Relaxed structures: I4/mmm Ba2HfS4(101) on I-4 InPS4(100)

4 cells of Ba2HfS4(101) on 3 of InPS4(100), with [1-3-1] along [011]; the film is strained by −1.7% and −4.0% in the plane and +1.6% along its normal. The learned potential PET-MAD placed the film on the substrate, for up to three pairs of terminations. DFT then relaxed up to 6 Å on each side of the interface, with the rest of the substrate held and the rest of the film rigid, and the same atoms of each slab alone.

The interface (40 Ba, 20 Hf, 21 In, 21 P and 164 S atoms), relaxed in r2SCAN+rVV10:
266
Lattice="5.6373 9.0581 0 -11.2745 9.0581 0 0 0 57.6" pbc="T T F"
S -7.481 7.943 7.073
S -1.844 7.943 7.073
S 3.793 7.943 7.073
S -4.297 5.667 7.227
S 1.341 5.667 7.227
S -4.297 14.725 7.227
P -3.051 6.724 8.23
P 2.586 6.724 8.23
P -3.051 15.782 8.23
In -6.093 8.206 9.075
In -0.456 8.206 9.075
In -6.093 17.264 9.075
S -1.564 5.721 9.386
S -7.201 14.779 9.386
S -1.564 14.779 9.386
S -9.459 7.907 9.785
S -3.822 7.907 9.785
S 1.816 7.907 9.785
S 1.068 3.353 9.888
S -4.569 12.412 9.888
S 1.068 12.412 9.888
S -1.405 1.204 10.147
S -7.042 10.263 10.147
S -1.405 10.263 10.147
P -0.01 2.244 11.228
In -2.82 4.534 11.231
In 2.818 4.534 11.231
P -5.648 11.303 11.228
P -0.01 11.303 11.228
In -2.82 13.592 11.231
S -9.944 10.203 12.303
S -4.306 10.203 12.303
S 1.331 10.203 12.303
S -1.091 3.345 12.584
S -6.728 12.403 12.584
S -1.091 12.403 12.584
S -7.365 7.874 12.705
S -1.728 7.874 12.705
S 3.909 7.874 12.705
S -4.167 5.713 12.963
S 1.47 5.713 12.963
S -4.167 14.771 12.963
In 0 0 14.054
P -8.456 6.794 14.054
P -2.819 6.794 14.054
P 2.819 6.794 14.054
In -5.637 9.058 14.054
In 0 9.058 14.054
S -7.107 5.713 15.145
S -1.47 5.713 15.145
S -7.107 14.771 15.145
S -9.547 7.874 15.402
S -3.909 7.874 15.402
S 1.728 7.874 15.402
S 1.091 3.345 15.524
S -4.547 12.403 15.524
S 1.091 12.403 15.524
S -1.349 1.184 15.782
S -6.986 10.242 15.782
S -1.349 10.242 15.782
P 0 2.265 16.872
In -2.819 4.529 16.872
In 2.819 4.529 16.872
P -5.637 11.323 16.872
P 0 11.323 16.872
In -2.819 13.587 16.872
S -9.926 10.242 17.963
S -4.289 10.242 17.963
S 1.349 10.242 17.963
S -1.091 3.345 18.221
S -6.728 12.403 18.221
S -1.091 12.403 18.221
S -7.365 7.874 18.342
S -1.728 7.874 18.342
S 3.909 7.874 18.342
S -4.167 5.713 18.6
S 1.47 5.713 18.6
S -4.167 14.771 18.6
In 0 0 19.691
P -8.456 6.794 19.691
P -2.819 6.794 19.691
P 2.819 6.794 19.691
In -5.637 9.058 19.691
In 0 9.058 19.691
S -7.107 5.713 20.782
S -1.47 5.713 20.782
S -7.107 14.771 20.782
S -9.538 7.877 21.045
S -3.945 7.856 21.041
S 1.761 7.909 21.045
S 1.105 12.427 21.094
S -1.412 10.274 21.291
S -4.526 12.613 21.321
S 1.198 3.305 21.395
S -1.149 1.111 21.628
S -6.861 10.272 21.584
P -0.003 11.272 22.388
In -2.751 4.416 22.492
In 2.751 4.819 22.615
P -5.635 11.522 22.634
In -2.734 13.724 22.693
P 0.17 2.199 22.801
S 1.333 10.118 23.397
S -6.615 7.119 23.497
S -2.029 7.972 23.796
S -1.014 12.294 23.831
S -4.276 10.656 23.94
S -6.811 12.597 23.936
S -1.019 3.381 23.979
S -9.858 10.241 24.066
S 4.363 7.768 24.179
S -3.902 5.299 24.499
S 1.524 5.928 24.502
S -3.794 15.016 24.613
In 0.194 8.234 24.69
In -5.373 8.685 24.924
P -7.562 6.621 25.257
P -2.662 6.734 25.358
P 3.133 7.016 25.461
S -7.628 8.598 26.101
S -0.943 14.217 26.185
S 1.972 8.68 26.335
S -1.15 5.975 26.361
S -3.88 7.816 26.62
In -10.168 10.551 26.648
Ba -5.229 12.571 26.903
S -7.35 14.95 26.934
Ba -2.771 3.168 27.132
S -7.961 11.396 27.509
S 0.037 11.312 27.65
S 0.194 3.409 27.931
S -10.178 8.652 28.194
S -1.621 8.478 28.619
Hf 2.42 4.554 28.723
Hf 0.675 9.087 28.733
S -3.019 12.787 28.692
Hf -0.668 13.49 28.697
Hf -7.599 9.091 28.756
S 1.331 6.674 28.898
S -6.943 6.82 28.957
S -3.939 4.927 29.44
S -5.504 10.039 29.471
S 2.911 10.018 29.532
S -6.639 13.897 29.71
Ba -1.245 6.058 30.555
Ba -3.938 15.034 30.616
Ba 0.061 1.411 30.654
Ba -2.674 10.48 30.687
S 1.604 4.13 31.042
S -8.387 9.041 31.087
S 0.243 9.009 31.191
S -1.079 13.298 31.172
Ba 2.881 7.208 31.738
Ba -5.541 7.187 31.755
Ba 1.542 11.76 31.903
Ba -6.919 11.726 31.959
S -2.802 7.925 32.843
S -5.624 17.006 32.833
S -1.362 3.453 32.87
S -4.194 12.524 32.893
Hf 0.982 4.151 33.533
S 0.28 6.415 33.532
Hf -8.884 8.68 33.533
Hf -0.428 8.68 33.533
S -9.585 10.944 33.532
S -1.13 10.944 33.532
Hf -1.837 13.209 33.533
S -2.539 15.473 33.532
S -5.158 4.865 34.288
S -6.567 9.394 34.288
S 1.889 9.394 34.288
S -7.976 13.923 34.288
Ba -1.008 1.082 35.256
Ba -2.417 5.611 35.256
Ba -3.826 10.14 35.256
Ba -5.236 14.669 35.256
S 0.296 3.951 35.922
S -9.57 8.479 35.922
S -1.114 8.479 35.922
S -2.523 13.009 35.922
Ba -6.862 6.813 36.583
Ba 1.593 6.813 36.583
Ba -8.272 11.342 36.583
Ba 0.184 11.342 36.583
S -2.715 3.025 37.558
S -4.124 7.554 37.558
S 4.332 7.554 37.558
S -5.533 12.083 37.558
S 0.308 1.483 38.305
Hf -0.4 3.747 38.306
S -1.102 6.012 38.305
Hf -10.265 8.276 38.306
Hf -1.809 8.276 38.306
S -2.511 10.541 38.305
Hf -3.219 12.805 38.306
S -3.92 15.07 38.305
S 1.917 4.461 39.06
S -7.948 8.99 39.06
S 0.508 8.99 39.06
S -0.902 13.519 39.06
Ba -3.798 5.207 40.029
Ba -5.208 9.736 40.029
Ba 3.248 9.736 40.029
Ba -6.617 14.265 40.029
S -1.086 3.547 40.694
S -2.495 8.076 40.694
S -3.904 12.605 40.694
S -5.314 17.134 40.694
Ba 0.212 6.409 41.356
Ba -9.653 10.938 41.356
Ba -1.197 10.938 41.356
Ba -2.607 15.467 41.356
S -5.506 7.151 42.331
S 2.95 7.151 42.331
S -6.915 11.68 42.331
S 1.541 11.68 42.331
S -1.074 1.079 43.077
Hf -1.781 3.343 43.078
S -2.483 5.608 43.077
Hf -3.191 7.873 43.078
S -3.892 10.137 43.077
Hf -4.6 12.402 43.078
S -5.302 14.666 43.077
Hf -6.009 16.931 43.078
S 0.536 4.058 43.833
S -9.33 8.586 43.833
S -0.874 8.587 43.833
S -2.283 13.116 43.833
Ba -5.18 4.804 44.802
Ba -6.589 9.333 44.802
Ba 1.867 9.333 44.802
Ba -7.998 13.862 44.802
S -2.452 3.111 45.486
S -3.875 7.707 45.489
S 4.581 7.707 45.489
S -5.27 12.169 45.486
Ba 0.247 1.461 45.995
Ba -2.571 10.519 45.995
Ba -1.197 6.025 46.059
Ba -4.015 15.083 46.059
S -6.877 6.884 47.035
S 1.579 6.884 47.035
S -8.256 11.177 47.039
S 0.2 11.177 47.039
S -3.92 5.184 47.627
S -6.738 14.242 47.627
S -5.035 9.803 47.921
S 3.421 9.804 47.921
Hf -3.146 2.926 47.995
Hf -4.533 7.488 48.012
Hf 3.923 7.488 48.012
Hf -5.965 11.984 47.995
S -0.928 3.918 48.621
S -3.746 12.977 48.621
S -2.117 7.931 48.654
S -4.936 16.989 48.654
Ba 1.953 4.386 49.054
Ba -0.866 13.444 49.054
Ba -7.77 8.955 49.262
Ba 0.686 8.955 49.262
S -5.399 7.028 50.306
S 3.057 7.028 50.306
S -6.909 11.883 50.297
S 1.547 11.883 50.297
Ba -2.676 5.561 50.535
Ba -5.494 14.619 50.535

The strained slab of I4/mmm Ba2HfS4(101) alone (40 Ba, 20 Hf and 80 S atoms), relaxed in r2SCAN+rVV10:
140
Lattice="5.6373 9.0581 0 -11.2745 9.0581 0 0 0 38.4" pbc="T T F"
Ba -2.724 3.045 7.657
Ba -5.542 12.099 7.656
S -8.416 11.305 7.985
S 0.04 11.307 7.984
S -6.68 6.865 8.534
S 1.775 6.865 8.538
S -0.121 3.846 8.58
S -10.069 8.265 8.601
S -1.612 8.266 8.6
S -2.94 12.904 8.579
Hf -7.849 9.012 8.944
Hf 0.608 9.014 8.945
Hf 2.191 4.494 8.98
Hf -0.628 13.552 8.98
S -3.904 4.931 9.731
S -6.722 13.987 9.729
S -5.536 9.956 9.759
S 2.92 9.958 9.758
Ba 0.168 1.402 10.681
Ba -1.173 5.986 10.702
Ba -2.651 10.46 10.681
Ba -3.993 15.043 10.703
S 1.671 4.301 11.318
S -8.246 8.926 11.326
S 0.209 8.927 11.326
S -1.149 13.359 11.318
Ba -5.524 7.242 11.845
Ba 2.931 7.244 11.845
Ba -6.926 11.737 12.091
Ba 1.529 11.739 12.091
S -1.37 3.427 13.023
S -2.814 7.953 12.993
S -4.189 12.485 13.024
S -5.633 17.011 12.993
Hf 0.953 4.141 13.71
S 0.251 6.406 13.709
Hf -8.912 8.67 13.71
Hf -0.456 8.67 13.71
S -9.614 10.935 13.709
S -1.158 10.935 13.709
Hf -1.866 13.199 13.71
S -2.567 15.464 13.709
S -5.186 4.855 14.464
S -6.595 9.384 14.464
S 1.861 9.384 14.464
S -8.005 13.913 14.464
Ba -1.036 1.072 15.433
Ba -2.445 5.601 15.433
Ba -3.855 10.13 15.433
Ba -5.264 14.66 15.433
S 0.267 3.941 16.098
S -9.598 8.47 16.098
S -1.142 8.47 16.098
S -2.551 12.999 16.098
Ba -6.891 6.803 16.759
Ba 1.565 6.803 16.759
Ba -8.3 11.332 16.759
Ba 0.156 11.332 16.759
S -2.743 3.016 17.734
S -4.152 7.545 17.734
S 4.303 7.545 17.734
S -5.562 12.074 17.734
S 0.279 1.473 18.481
Hf -0.428 3.738 18.482
S -1.13 6.002 18.481
Hf -1.838 8.267 18.482
S -2.539 10.531 18.481
Hf -3.247 12.796 18.482
S -3.949 15.061 18.481
Hf -4.656 17.325 18.482
S 1.889 4.452 19.237
S -7.977 8.981 19.237
S 0.479 8.981 19.237
S -0.93 13.51 19.237
Ba -3.827 5.198 20.206
Ba -5.236 9.727 20.206
Ba 3.22 9.727 20.206
Ba -6.645 14.256 20.206
S -1.114 3.538 20.871
S -2.523 8.067 20.871
S -3.933 12.596 20.871
S -5.342 17.125 20.871
Ba 0.184 6.4 21.532
Ba -9.682 10.929 21.532
Ba -1.226 10.929 21.532
Ba -2.635 15.458 21.532
S -5.534 7.141 22.507
S 2.922 7.141 22.507
S -6.943 11.67 22.507
S 1.513 11.67 22.507
S -1.102 1.07 23.254
Hf -1.81 3.334 23.255
S -2.511 5.599 23.254
Hf -3.219 7.863 23.255
S -3.921 10.128 23.254
Hf -4.628 12.392 23.255
S -5.33 14.657 23.254
Hf -6.038 16.921 23.255
S 0.507 4.048 24.009
S -9.358 8.577 24.009
S -0.902 8.577 24.009
S -2.312 13.106 24.009
Ba -5.208 4.794 24.978
Ba -6.617 9.323 24.978
Ba 1.838 9.323 24.978
Ba -8.027 13.852 24.978
S -2.48 3.102 25.662
S -3.903 7.697 25.666
S 4.553 7.697 25.666
S -5.299 12.16 25.662
Ba 0.219 1.452 26.172
Ba -1.225 6.016 26.235
Ba -2.6 10.51 26.172
Ba -4.044 15.074 26.235
S -6.905 6.874 27.211
S 1.551 6.874 27.211
S -8.284 11.168 27.215
S 0.172 11.168 27.215
S -3.948 5.175 27.803
S -6.767 14.233 27.803
S -5.063 9.794 28.097
S 3.393 9.794 28.097
Hf -3.174 2.916 28.172
Hf -4.561 7.479 28.188
Hf 3.894 7.479 28.188
Hf -5.993 11.975 28.172
S -0.956 3.909 28.798
S -2.146 7.922 28.83
S -3.775 12.967 28.798
S -4.965 16.98 28.83
Ba 1.924 4.377 29.23
Ba -0.894 13.435 29.23
Ba -7.798 8.946 29.439
Ba 0.658 8.946 29.439
S -5.427 7.018 30.483
S 3.029 7.018 30.483
S -6.938 11.874 30.473
S 1.518 11.874 30.473
Ba -2.704 5.552 30.711
Ba -5.523 14.61 30.711

The interface (40 Ba, 20 Hf, 21 In, 21 P and 164 S atoms), relaxed in r2SCAN+rVV10:
266
Lattice="5.6373 9.0581 0 -11.2745 9.0581 0 0 0 57.6" pbc="T T F"
S -7.481 7.943 6.616
S -1.844 7.943 6.616
S 3.793 7.943 6.616
S -4.297 5.667 6.77
S 1.341 5.667 6.77
S -4.297 14.725 6.77
P -3.051 6.724 7.773
P 2.586 6.724 7.773
P -3.051 15.782 7.773
In -6.093 8.206 8.618
In -0.456 8.206 8.618
In -6.093 17.264 8.618
S -1.564 5.721 8.929
S -7.201 14.779 8.929
S -1.564 14.779 8.929
S -9.459 7.907 9.327
S -3.822 7.907 9.327
S 1.816 7.907 9.327
S 1.068 3.353 9.431
S -4.569 12.412 9.431
S 1.068 12.412 9.431
S -1.405 1.204 9.69
S -7.042 10.263 9.69
S -1.405 10.263 9.69
P -0.01 2.244 10.771
In -2.82 4.534 10.773
In 2.818 4.534 10.773
P -5.648 11.303 10.771
P -0.01 11.303 10.771
In -2.82 13.592 10.773
S -9.944 10.203 11.846
S -4.306 10.203 11.846
S 1.331 10.203 11.846
S -1.091 3.345 12.126
S -6.728 12.403 12.126
S -1.091 12.403 12.126
S -7.365 7.874 12.248
S -1.728 7.874 12.248
S 3.909 7.874 12.248
S -4.167 5.713 12.505
S 1.47 5.713 12.505
S -4.167 14.771 12.505
In 0 0 13.596
P -8.456 6.794 13.596
P -2.819 6.794 13.596
P 2.819 6.794 13.596
In -5.637 9.058 13.596
In 0 9.058 13.596
S -7.107 5.713 14.687
S -1.47 5.713 14.687
S -7.107 14.771 14.687
S -9.547 7.874 14.945
S -3.909 7.874 14.945
S 1.728 7.874 14.945
S 1.091 3.345 15.066
S -4.547 12.403 15.066
S 1.091 12.403 15.066
S -1.349 1.184 15.324
S -6.986 10.242 15.324
S -1.349 10.242 15.324
P 0 2.265 16.415
In -2.819 4.529 16.415
In 2.819 4.529 16.415
P -5.637 11.323 16.415
P 0 11.323 16.415
In -2.819 13.587 16.415
S -9.926 10.242 17.506
S -4.289 10.242 17.506
S 1.349 10.242 17.506
S -1.091 3.345 17.763
S -6.728 12.403 17.763
S -1.091 12.403 17.763
S -7.365 7.874 17.885
S -1.728 7.874 17.885
S 3.909 7.874 17.885
S -4.167 5.713 18.143
S 1.47 5.713 18.143
S -4.167 14.771 18.143
In 0 0 19.233
P -8.456 6.794 19.233
P -2.819 6.794 19.233
P 2.819 6.794 19.233
In -5.637 9.058 19.233
In 0 9.058 19.233
S -7.107 5.713 20.324
S -1.47 5.713 20.324
S -7.107 14.771 20.324
S -9.537 7.877 20.595
S -3.905 7.896 20.574
S 1.736 7.901 20.571
S 1.111 12.454 20.746
S 1.074 3.225 20.795
S -4.583 12.472 20.759
S -6.999 10.235 20.948
S -1.382 10.353 20.876
S 4.252 10.146 20.994
In 2.772 4.56 22.038
P -0.024 11.348 22.045
P -0.015 2.092 22.128
In -2.735 4.487 22.117
P -5.687 11.334 22.065
In -2.795 13.594 22.084
S 1.298 10.232 23.116
S -9.956 9.962 23.159
S -4.382 10.29 23.24
S 1.447 6.152 23.427
S -6.828 12.385 23.396
S -1.104 12.408 23.443
S -1.043 3.233 23.493
S -4.092 6.026 23.503
S -7.334 7.777 23.792
S -1.712 8.393 23.763
S -3.944 14.654 24.129
S 3.522 8.881 24.442
In -5.41 17.047 24.35
P -2.753 6.925 24.778
P 2.67 7 24.816
In -5.916 9.393 25.017
S -6.96 14.951 25.145
In 0.085 9.32 25.199
P -8.256 6.774 25.326
S -1.561 5.7 25.736
S -4.073 7.852 26.113
S 1.409 7.319 26.397
S -9.605 7.906 26.394
S -7.071 5.739 26.578
S -7.001 10.816 26.669
S 0.791 10.961 26.847
Ba -3.647 4.838 27.876
Ba 3.419 9.312 27.928
Ba -6.205 13.659 27.861
S 2.143 3.921 28.338
Ba -4.988 9.387 28.497
S 0.459 0.976 29.024
S -2.265 9.967 29.093
S -0.955 5.342 29.166
S -7.768 8.464 29.259
Hf 0.028 10.651 29.274
Hf -8.516 10.783 29.254
S -0.63 12.988 29.3
S -3.838 14.443 29.319
Hf 1.367 5.993 29.406
Hf -7.207 6.129 29.372
S 0.803 8.344 29.364
S 3.799 6.736 29.867
S -4.718 6.834 30.109
S 2.387 11.396 30.075
S -6.205 11.561 30.264
Ba -1.854 7.62 31.189
Ba -4.738 16.747 31.177
Ba -0.542 3.059 31.266
Ba -3.238 12.149 31.285
S -8.978 10.653 31.738
S 1.08 5.861 31.804
S -7.483 6.052 31.842
S -0.419 10.538 31.821
Ba -4.852 4.339 32.377
Ba 2.182 8.861 32.4
Ba -6.301 8.891 32.479
Ba -7.602 13.368 32.544
S -0.658 0.546 33.434
S -2.068 5.075 33.434
S -3.477 9.604 33.434
S -4.887 14.133 33.434
S 0.955 3.532 34.181
Hf 0.247 5.796 34.182
S -8.911 8.061 34.181
S -0.455 8.061 34.181
Hf -9.618 10.325 34.182
Hf -1.162 10.326 34.182
S -1.864 12.59 34.181
Hf -2.572 14.855 34.182
S -5.892 6.511 34.936
S 2.564 6.511 34.936
S -7.301 11.04 34.936
S 1.155 11.04 34.936
Ba -1.742 2.728 35.905
Ba -3.151 7.257 35.905
Ba -4.561 11.786 35.905
Ba -5.97 16.315 35.905
S -0.439 5.596 36.57
S -10.304 10.125 36.57
S -1.848 10.125 36.57
S -3.257 14.655 36.57
Ba 2.268 3.93 37.231
Ba -7.597 8.459 37.231
Ba 0.859 8.459 37.231
Ba -0.55 12.988 37.231
S -3.449 4.671 38.206
S -4.859 9.2 38.206
S 3.597 9.2 38.206
S -6.268 13.729 38.206
Hf 0.275 0.864 38.954
S -0.427 3.129 38.953
Hf -1.134 5.393 38.954
S -1.836 7.658 38.953
Hf -2.544 9.922 38.954
S -3.245 12.187 38.953
Hf -3.953 14.451 38.954
S -4.655 16.716 38.953
S -7.273 6.107 39.709
S 1.183 6.107 39.709
S -8.683 10.636 39.709
S -0.227 10.636 39.709
Ba -4.533 6.853 40.678
Ba 3.923 6.853 40.678
Ba -5.942 11.382 40.678
Ba 2.514 11.382 40.678
S -0.411 0.664 41.343
S -1.82 5.193 41.343
S -3.229 9.722 41.343
S -4.639 14.251 41.343
Ba 0.887 3.526 42.004
Ba -8.978 8.055 42.004
Ba -0.522 8.055 42.004
Ba -1.932 12.584 42.004
S -4.831 4.268 42.979
S -6.24 8.797 42.979
S 2.216 8.797 42.979
S -7.649 13.326 42.979
S -1.808 2.725 43.726
Hf -2.516 4.989 43.727
S -3.217 7.254 43.726
Hf -3.925 9.518 43.727
Hf 4.531 9.518 43.727
S -4.627 11.783 43.726
Hf -5.334 14.047 43.727
S -6.036 16.312 43.726
S -0.199 5.703 44.481
S -10.064 10.232 44.481
S -1.608 10.232 44.481
S -3.018 14.762 44.481
Ba -5.878 6.334 45.39
Ba 2.578 6.334 45.39
Ba -7.311 11.076 45.478
Ba 1.145 11.076 45.478
S -4.718 9.147 46.039
S 3.738 9.147 46.039
S -3.23 4.851 46.166
S -6.048 13.91 46.166
Ba -0.49 3.213 46.719
Ba -3.308 12.271 46.719
Ba -1.806 7.608 46.777
Ba -4.624 16.666 46.777
S 2.352 4.012 47.684
S -0.467 13.07 47.684
S -7.486 8.307 48.066
S 0.97 8.307 48.066
Hf -5.073 9.136 48.354
Hf 3.383 9.136 48.354
S -5.965 11.342 48.539
S 2.491 11.342 48.539
S -0.001 0.904 48.809
S -2.82 9.963 48.809
Hf -3.757 4.651 48.856
Hf -6.575 13.71 48.856
S -1.396 5.282 49
S -4.215 14.34 49
S -4.39 7.005 49.169
S 4.066 7.005 49.169
Ba -8.633 10.671 49.795
Ba -0.177 10.671 49.795
Ba -7.125 5.838 49.939
Ba 1.331 5.838 49.939
S -4.752 4.16 51.015
S -7.571 13.218 51.015

The strained slab of I4/mmm Ba2HfS4(101) alone (40 Ba, 20 Hf and 80 S atoms), relaxed in r2SCAN+rVV10:
140
Lattice="5.6373 9.0581 0 -11.2745 9.0581 0 0 0 38.4" pbc="T T F"
S -7.396 11.15 7.13
S 1.063 11.151 7.128
Ba -5.013 9.464 8.201
Ba 3.443 9.465 8.198
Ba -3.517 4.642 8.344
Ba -6.337 13.699 8.345
S -7.739 8.313 9.007
S 0.718 8.314 9.01
S 0.527 0.979 9.147
S -2.291 10.036 9.147
S -0.869 5.354 9.336
Hf -8.381 10.664 9.281
Hf 0.076 10.665 9.279
S -3.69 14.412 9.338
S 2.267 3.969 9.591
S -0.554 13.028 9.582
Hf -7.074 6.166 9.805
Hf 1.384 6.166 9.806
S -4.66 6.998 10.105
S 3.797 7 10.098
S -6.04 11.311 10.458
S 2.415 11.314 10.457
Ba -0.383 3.04 11.424
Ba -1.876 7.72 11.355
Ba -3.202 12.098 11.425
Ba -4.697 16.777 11.356
S -8.91 10.483 11.998
S -0.454 10.486 11.997
S -7.437 6.149 12.115
S 1.021 6.152 12.116
Ba -4.825 4.249 12.676
Ba -7.644 13.305 12.68
Ba -6.262 8.983 12.759
Ba 2.192 8.987 12.759
S -0.664 0.549 13.679
S -2.074 5.078 13.679
S -3.483 9.607 13.679
S -4.892 14.136 13.679
S 0.949 3.535 14.426
Hf 0.241 5.8 14.427
S -8.916 8.064 14.426
S -0.46 8.064 14.426
Hf -9.624 10.329 14.427
Hf -1.168 10.329 14.427
S -1.87 12.593 14.426
Hf -2.577 14.858 14.427
S -5.898 6.514 15.181
S 2.558 6.514 15.181
S -7.307 11.043 15.181
S 1.149 11.043 15.181
Ba -1.748 2.731 16.15
Ba -3.157 7.26 16.15
Ba -4.566 11.789 16.15
Ba -5.976 16.318 16.15
S -0.444 5.6 16.816
S -10.31 10.129 16.816
S -1.854 10.129 16.816
S -3.263 14.658 16.816
Ba 2.263 3.933 17.477
Ba -7.603 8.462 17.477
Ba 0.853 8.462 17.477
Ba -0.556 12.991 17.477
S -3.455 4.674 18.452
S -4.864 9.203 18.452
S 3.592 9.203 18.452
S -6.274 13.732 18.452
Hf 0.269 0.867 19.2
S -0.432 3.132 19.198
Hf -1.14 5.396 19.2
S -1.842 7.661 19.198
Hf -2.549 9.925 19.2
S -3.251 12.19 19.198
Hf -3.959 14.454 19.2
S -4.66 16.719 19.198
S -7.279 6.11 19.954
S 1.177 6.11 19.954
S -8.688 10.639 19.954
S -0.232 10.639 19.954
Ba -4.538 6.856 20.923
Ba 3.917 6.856 20.923
Ba -5.948 11.385 20.923
Ba 2.508 11.385 20.923
S -0.416 0.667 21.588
S -1.826 5.196 21.588
S -3.235 9.725 21.588
S -4.644 14.254 21.588
Ba 0.881 3.529 22.25
Ba -8.984 8.058 22.25
Ba -0.528 8.058 22.25
Ba -1.937 12.587 22.25
S -4.836 4.271 23.224
S -6.246 8.8 23.224
S 2.21 8.8 23.224
S -7.655 13.329 23.224
S -1.814 2.728 23.971
Hf -2.521 4.992 23.972
S -3.223 7.257 23.971
Hf -3.931 9.521 23.972
Hf 4.525 9.522 23.972
S -4.632 11.786 23.971
Hf -5.34 14.051 23.972
S -6.042 16.315 23.971
S -0.205 5.707 24.727
S -10.07 10.236 24.727
S -1.614 10.236 24.727
S -3.023 14.765 24.727
Ba -5.883 6.337 25.635
Ba 2.573 6.337 25.635
Ba -7.316 11.079 25.723
Ba 1.139 11.079 25.723
S -4.723 9.15 26.284
S 3.733 9.15 26.284
S -3.235 4.854 26.412
S -6.054 13.913 26.412
Ba -0.496 3.216 26.965
Ba -1.811 7.611 27.022
Ba -3.314 12.274 26.965
Ba -4.63 16.669 27.022
S 2.346 4.015 27.93
S -0.472 13.073 27.93
S -7.492 8.31 28.312
S 0.964 8.31 28.312
Hf -5.079 9.139 28.599
Hf 3.377 9.139 28.599
S -5.97 11.345 28.785
S 2.486 11.345 28.785
S -0.007 0.908 29.054
Hf -3.762 4.654 29.101
S -2.826 9.966 29.054
Hf -6.581 13.713 29.101
S -1.402 5.285 29.245
S -4.22 14.343 29.245
S -4.396 7.008 29.415
S 4.06 7.008 29.415
Ba -8.639 10.674 30.041
Ba -0.183 10.674 30.041
Ba -7.131 5.841 30.184
Ba 1.325 5.841 30.184
S -4.758 4.163 31.26
S -7.577 13.221 31.26
